Relaxed structures from a DFT study of these cases, among others:
- the reaction InH2* + F* + H2(g) → InH3* + HF(g) at a top In atom (originally bonded to 6 F) on InF3(01-12)
- the reaction InH3* → In vacancy + InH3(g) at a top In atom (originally bonded to 6 F) on InF3(01-12)
- the reaction In* + 3 F* → In vacancy + InF3(g) at a top In atom (originally bonded to 6 F) on InF3(01-12)
- the reaction In* + 3 F* + 3 H2(g) → In vacancy + InH3(g) + 3 HF(g) at a top In atom (originally bonded to 6 F) on InF3(01-12)
- the vacancy left by removing a top In atom (originally bonded to 6 F) and 3 F on InF3(01-12)
- the etch reaction InF3(s) + 3 H2(g) → InH3(g) + 3 HF(g) of bulk InF3 (R-3c)
- gaseous InH3
- the reaction InH2* + F* + SiH4(g) → InH3* + SiH3F(g) at a top In atom (originally bonded to 6 F) on InF3(01-12)

They can include metastable forms and reference structures, such as a clean host or a free molecule. Learned potentials proposed many of the starting structures, and made any amorphous part.

A slab (F69H3In24), relaxed in r2SCAN+rVV10 with the first 24 atoms held:
96
Lattice="11.4597 0 0 5.7299 10.2496 0 0 0 30" pbc="T T F"
F 4.925 1.24 6.003
F 10.655 1.24 6.003
F 7.801 6.435 6
F 13.531 6.436 6
F 10.554 8.828 6.565
F 16.284 8.828 6.565
F 7.689 9.105 6.56
F 13.419 9.105 6.56
F 5.389 3.709 6.727
F 11.118 3.709 6.727
F 2.524 3.971 6.723
F 8.254 3.971 6.723
In 0.406 0.037 7.272
In 6.136 0.037 7.272
F 1.966 1.437 7.312
F 7.696 1.437 7.312
In 3.796 2.465 7.317
In 9.526 2.465 7.317
In 6.662 5.218 7.319
In 12.392 5.218 7.319
F 4.825 6.239 7.313
F 10.555 6.239 7.314
In 9 7.645 7.278
In 14.73 7.645 7.277
F 4.708 0.979 8.474
F 10.494 1.03 8.498
F 13.287 6.723 8.456
F 7.537 6.752 8.451
F 9.612 8.428 9.103
F 15.38 8.363 9.122
F 12.452 9.559 9.125
F 3.709 3.326 9.204
F 9.42 3.323 9.199
F 6.599 4.336 9.198
F 12.38 4.272 9.169
F 6.765 9.626 9.176
F 11.575 6.72 10.43
F 8.72 0.836 10.597
F 2.995 0.851 10.646
F 8.749 5.906 10.563
F 14.521 5.884 10.584
F 5.865 6.792 10.574
F 5.939 1.734 10.666
F 11.683 1.703 10.869
In 9.814 7.608 10.993
In 4.086 2.55 11.105
In 9.798 2.534 11.098
In 6.924 5.1 11.131
In 12.676 5.079 11.082
In 15.503 7.635 11.088
In 12.643 10.215 11.102
In 6.964 10.185 11.21
F 13.615 8.416 11.389
F 10.798 4.302 11.473
F 5.08 4.293 11.585
F 16.609 9.309 11.629
F 2.313 3.437 11.707
F 8.022 3.437 11.661
F 8.053 8.48 11.653
F 10.864 9.281 11.654
F 10.133 6.817 12.893
F 7.061 0.67 13.048
F 4.32 1.796 13.032
F 7.276 5.904 13.035
F 12.966 5.926 12.975
F 4.334 6.785 12.972
F 9.87 1.846 13.066
F 1.63 0.451 13.24
F 14.71 9.132 13.635
F 11.902 3.567 13.674
F 6.324 3.521 13.761
F 5.912 8.839 14.597
F 3.353 4.044 14.711
In 10.118 7.691 14.744
H 9.249 9.168 14.749
In 12.934 4.964 14.826
In 15.682 7.7 14.833
F 12.054 8.617 14.804
In 4.842 2.569 14.891
In 10.519 2.584 14.919
F 9.053 4.057 14.928
In 7.181 5.035 14.93
In 13.416 10.179 14.892
In 1.607 0.052 15.291
F 11.263 6.142 15.391
H 11.567 1.228 15.451
F 5.584 6.28 15.49
F 14.133 6.482 15.536
F 8.441 6.572 15.542
F 6.039 1.008 15.596
F 3.218 1.497 15.577
F 8.839 1.48 15.615
F 11.908 3.732 16.18
F 6.03 3.773 16.206
F 14.686 9.02 16.155
H 7.541 9.626 16.842

A slab (F69H3In24), relaxed in r2SCAN+rVV10 with the first 24 atoms held:
96
Lattice="11.4597 0 0 5.7299 10.2496 0 0 0 30" pbc="T T F"
F 4.925 1.24 6.003
F 10.655 1.24 6.003
F 7.801 6.435 6
F 13.531 6.436 6
F 10.554 8.828 6.565
F 16.284 8.828 6.565
F 7.689 9.105 6.56
F 13.419 9.105 6.56
F 5.389 3.709 6.727
F 11.118 3.709 6.727
F 2.524 3.971 6.723
F 8.254 3.971 6.723
In 0.406 0.037 7.272
In 6.136 0.037 7.272
F 1.966 1.437 7.312
F 7.696 1.437 7.312
In 3.796 2.465 7.317
In 9.526 2.465 7.317
In 6.662 5.218 7.319
In 12.392 5.218 7.319
F 4.825 6.239 7.313
F 10.555 6.239 7.314
In 9 7.645 7.278
In 14.73 7.645 7.277
F 4.706 0.978 8.474
F 10.479 1.015 8.494
F 13.29 6.72 8.458
F 7.539 6.751 8.452
F 15.388 8.343 9.13
F 9.611 8.444 9.094
F 12.457 9.57 9.128
F 3.72 3.323 9.209
F 9.429 3.325 9.195
F 6.598 4.335 9.198
F 12.387 4.276 9.172
F 6.769 9.616 9.166
F 11.567 6.719 10.426
F 8.732 0.825 10.624
F 8.76 5.908 10.553
F 14.532 5.87 10.596
F 5.873 6.78 10.583
F 3.003 0.848 10.672
F 5.946 1.726 10.672
F 11.702 1.712 10.814
In 9.807 7.621 10.98
In 9.818 2.53 11.088
In 4.098 2.553 11.111
In 6.94 5.095 11.13
In 12.678 5.084 11.086
In 15.506 7.624 11.104
In 12.65 10.209 11.115
In 6.957 10.187 11.188
F 13.611 8.402 11.376
F 10.806 4.3 11.474
F 8.038 3.426 11.639
F 5.109 4.278 11.624
F 8.035 8.472 11.623
F 16.611 9.305 11.636
F 2.327 3.445 11.712
F 10.872 9.267 11.654
F 10.155 6.765 12.86
F 4.326 1.778 13.032
F 7.359 5.858 13.046
F 12.976 5.941 12.978
F 4.399 6.822 12.986
F 7.025 0.64 13.078
F 9.936 1.863 13.054
F 1.436 0.438 13.241
F 14.678 9.112 13.638
F 11.96 3.601 13.667
F 6.437 3.432 13.764
F 9.128 9.15 14.41
F 3.507 4.037 14.65
In 10.234 7.501 14.736
In 13.104 4.933 14.809
In 4.922 2.515 14.882
In 10.631 2.55 14.913
In 7.273 4.963 14.926
In 4.401 7.798 14.854
F 11.931 8.653 14.855
H 5.806 8.863 14.862
In 13.428 10.161 14.912
F 9.185 4.076 14.958
In 1.74 0.007 15.266
F 14.309 6.498 15.432
H 11.631 1.183 15.475
F 8.883 1.491 15.55
F 11.442 6.072 15.49
F 5.734 6.23 15.465
F 8.553 6.578 15.533
F 3.234 1.529 15.58
F 6.075 0.975 15.665
F 6.121 3.71 16.204
F 12.117 3.666 16.156
F 14.601 9.013 16.189
H 7.587 9.557 16.82
